Relaxed structures: P-43m Cu3TaS4(100) on Fm-3m BaO(100)

2 cells of Cu3TaS4(100) on 4 of BaO(100), with [011] along [011]; the film is strained by +1.2% and +1.2% in the plane and −0.1% along its normal. The learned potential PET-MAD placed the film on the substrate, for up to three pairs of terminations. DFT then relaxed up to 6 Å on each side of the interface, with the rest of the substrate held and the rest of the film rigid, and the same atoms of each slab alone.

The interface (28 Ba, 24 Cu, 28 O, 32 S and 8 Ta atoms), relaxed in r2SCAN+rVV10:
120
Lattice="7.8013 0 0 0 7.8013 0 0 0 53.76" pbc="T T F"
Ba -0.001 3.9 7.062
Ba 3.9 3.9 7.062
Ba -0.001 7.8 7.062
Ba 3.9 7.8 7.062
O 1.946 1.942 7.2
O 5.846 1.942 7.2
O 1.946 5.843 7.2
O 5.846 5.843 7.2
O 3.893 0.004 9.734
O 7.794 0.004 9.734
O 3.893 3.905 9.734
O 7.794 3.905 9.734
Ba 1.953 1.954 9.792
Ba 5.854 1.954 9.792
Ba 1.953 5.855 9.792
Ba 5.854 5.855 9.792
Ba 0 0 12.572
Ba 3.901 0 12.572
O 1.95 1.95 12.572
O 5.851 1.95 12.572
Ba 0 3.901 12.572
Ba 3.901 3.901 12.572
O 1.95 5.851 12.572
O 5.851 5.851 12.572
O 0 0 15.33
O 3.901 0 15.33
Ba 1.95 1.95 15.33
Ba 5.851 1.95 15.33
O 0 3.901 15.33
O 3.901 3.901 15.33
Ba 1.95 5.851 15.33
Ba 5.851 5.851 15.33
Ba 0 0 18.088
Ba 3.901 0 18.088
O 1.95 1.95 18.088
O 5.851 1.95 18.088
Ba 0 3.901 18.088
Ba 3.901 3.901 18.088
O 1.95 5.851 18.088
O 5.851 5.851 18.088
Ba 5.851 5.852 20.801
O 0.008 0.012 20.949
O 3.894 0.013 20.949
Ba 1.951 1.951 20.889
Ba 5.851 1.952 20.872
Ba 1.951 5.852 20.863
O 0.011 3.893 20.95
O 3.891 3.892 20.95
O 5.853 1.969 23.422
O 1.952 5.871 23.4
O 5.851 5.855 23.366
O 1.95 1.957 23.586
Ba 3.974 3.974 23.631
Ba 7.73 3.976 23.631
Ba 3.969 7.726 23.631
Ba 7.731 7.728 23.63
Cu 1.948 1.952 25.414
S 0.072 1.949 26.7
S 3.822 1.95 26.702
S 3.877 5.849 26.706
S 0.013 5.85 26.705
Ta 5.846 5.85 27.894
Cu 0.032 3.941 28.032
Cu 3.859 3.942 28.035
Cu 0.032 7.758 28.033
Cu 3.859 7.758 28.034
Ta 1.946 1.949 28.053
S 5.847 3.983 29.272
S 5.846 7.716 29.272
S 1.945 0.051 29.369
S 1.944 3.847 29.369
Cu 1.945 1.949 30.738
Cu 5.846 5.85 30.669
S 0.06 1.94 32.101
S 3.83 1.959 32.099
S 3.961 5.84 32.101
S 7.731 5.859 32.099
Ta 1.945 1.945 33.426
Cu 3.892 3.898 33.441
Cu 7.798 3.898 33.417
Ta 5.846 5.846 33.426
Cu 3.898 7.799 33.417
Cu 7.793 7.799 33.441
S 1.954 0.06 34.753
S 1.933 3.831 34.754
S 5.854 3.961 34.753
S 5.833 7.731 34.754
Cu 1.943 1.946 36.146
Cu 5.843 5.847 36.146
S 0.06 1.94 37.541
S 3.83 1.959 37.539
S 3.961 5.84 37.541
S 7.731 5.859 37.539
Ta 1.945 1.945 38.867
Cu 3.892 3.898 38.881
Cu 7.798 3.898 38.858
Ta 5.846 5.846 38.867
Cu 3.898 7.799 38.858
Cu 7.793 7.799 38.881
S 1.954 0.06 40.193
S 1.933 3.831 40.194
S 5.854 3.961 40.193
S 5.833 7.731 40.194
Cu 5.833 5.845 41.543
Cu 1.936 1.946 41.623
S 3.95 5.85 42.917
S 7.728 5.851 42.911
S 0.079 1.949 43.032
S 3.802 1.948 43.028
Ta 5.842 5.851 44.223
Cu 0.045 3.959 44.26
Cu 3.843 3.952 44.264
Cu 0.047 7.74 44.266
Cu 3.837 7.745 44.262
Ta 1.941 1.949 44.414
S 1.94 3.919 45.575
S 5.843 3.949 45.587
S 1.94 7.783 45.583
S 5.838 7.755 45.582
Cu 5.828 5.853 46.749

The strained slab of P-43m Cu3TaS4(100) alone (24 Cu, 32 S and 8 Ta atoms), relaxed in r2SCAN+rVV10:
64
Lattice="7.8013 0 0 0 7.8013 0 0 0 34.56" pbc="T T F"
Cu 1.938 1.946 6.666
S 0.039 1.95 7.83
S 3.836 1.951 7.83
S 3.877 5.853 7.838
S 7.798 5.852 7.837
Ta 5.838 5.852 9.023
Ta 1.938 1.952 9.203
Cu 0.035 3.953 9.162
Cu 3.838 3.955 9.165
Cu 0.037 7.75 9.165
Cu 3.839 7.751 9.164
S 5.838 3.981 10.404
S 5.838 7.724 10.404
S 1.938 0.055 10.508
S 1.936 3.849 10.506
Cu 5.838 5.853 11.801
Cu 1.937 1.953 11.871
S 0.052 1.944 13.233
S 3.822 1.963 13.232
S 3.953 5.845 13.233
S 7.723 5.863 13.232
Cu 3.89 0.002 14.55
Cu 7.785 0.001 14.573
Ta 1.937 1.949 14.559
Cu 3.885 3.902 14.573
Cu 7.791 3.902 14.55
Ta 5.838 5.85 14.559
S 1.946 0.064 15.886
S 1.925 3.835 15.887
S 5.846 3.965 15.886
S 5.825 7.736 15.887
Cu 1.935 1.95 17.279
Cu 5.835 5.851 17.279
S 0.052 1.944 18.674
S 3.822 1.963 18.672
S 3.953 5.845 18.674
S 7.723 5.863 18.672
Cu 3.89 0.002 19.991
Cu 7.785 0.001 20.014
Ta 1.937 1.949 19.999
Cu 3.885 3.902 20.014
Cu 7.791 3.902 19.991
Ta 5.838 5.85 19.999
S 1.946 0.064 21.326
S 1.925 3.835 21.327
S 5.846 3.965 21.326
S 5.825 7.736 21.327
Cu 5.825 5.849 22.676
Cu 1.929 1.95 22.756
S 3.943 5.854 24.05
S 7.72 5.855 24.044
S 0.071 1.953 24.164
S 3.794 1.952 24.161
Cu 0.037 3.963 25.393
Cu 3.835 3.956 25.397
Ta 5.834 5.854 25.356
Cu 0.039 7.744 25.399
Cu 3.83 7.749 25.395
Ta 1.933 1.953 25.546
S 1.932 3.923 26.708
S 5.836 3.953 26.72
S 1.932 7.787 26.716
S 5.83 7.759 26.715
Cu 5.82 5.857 27.882
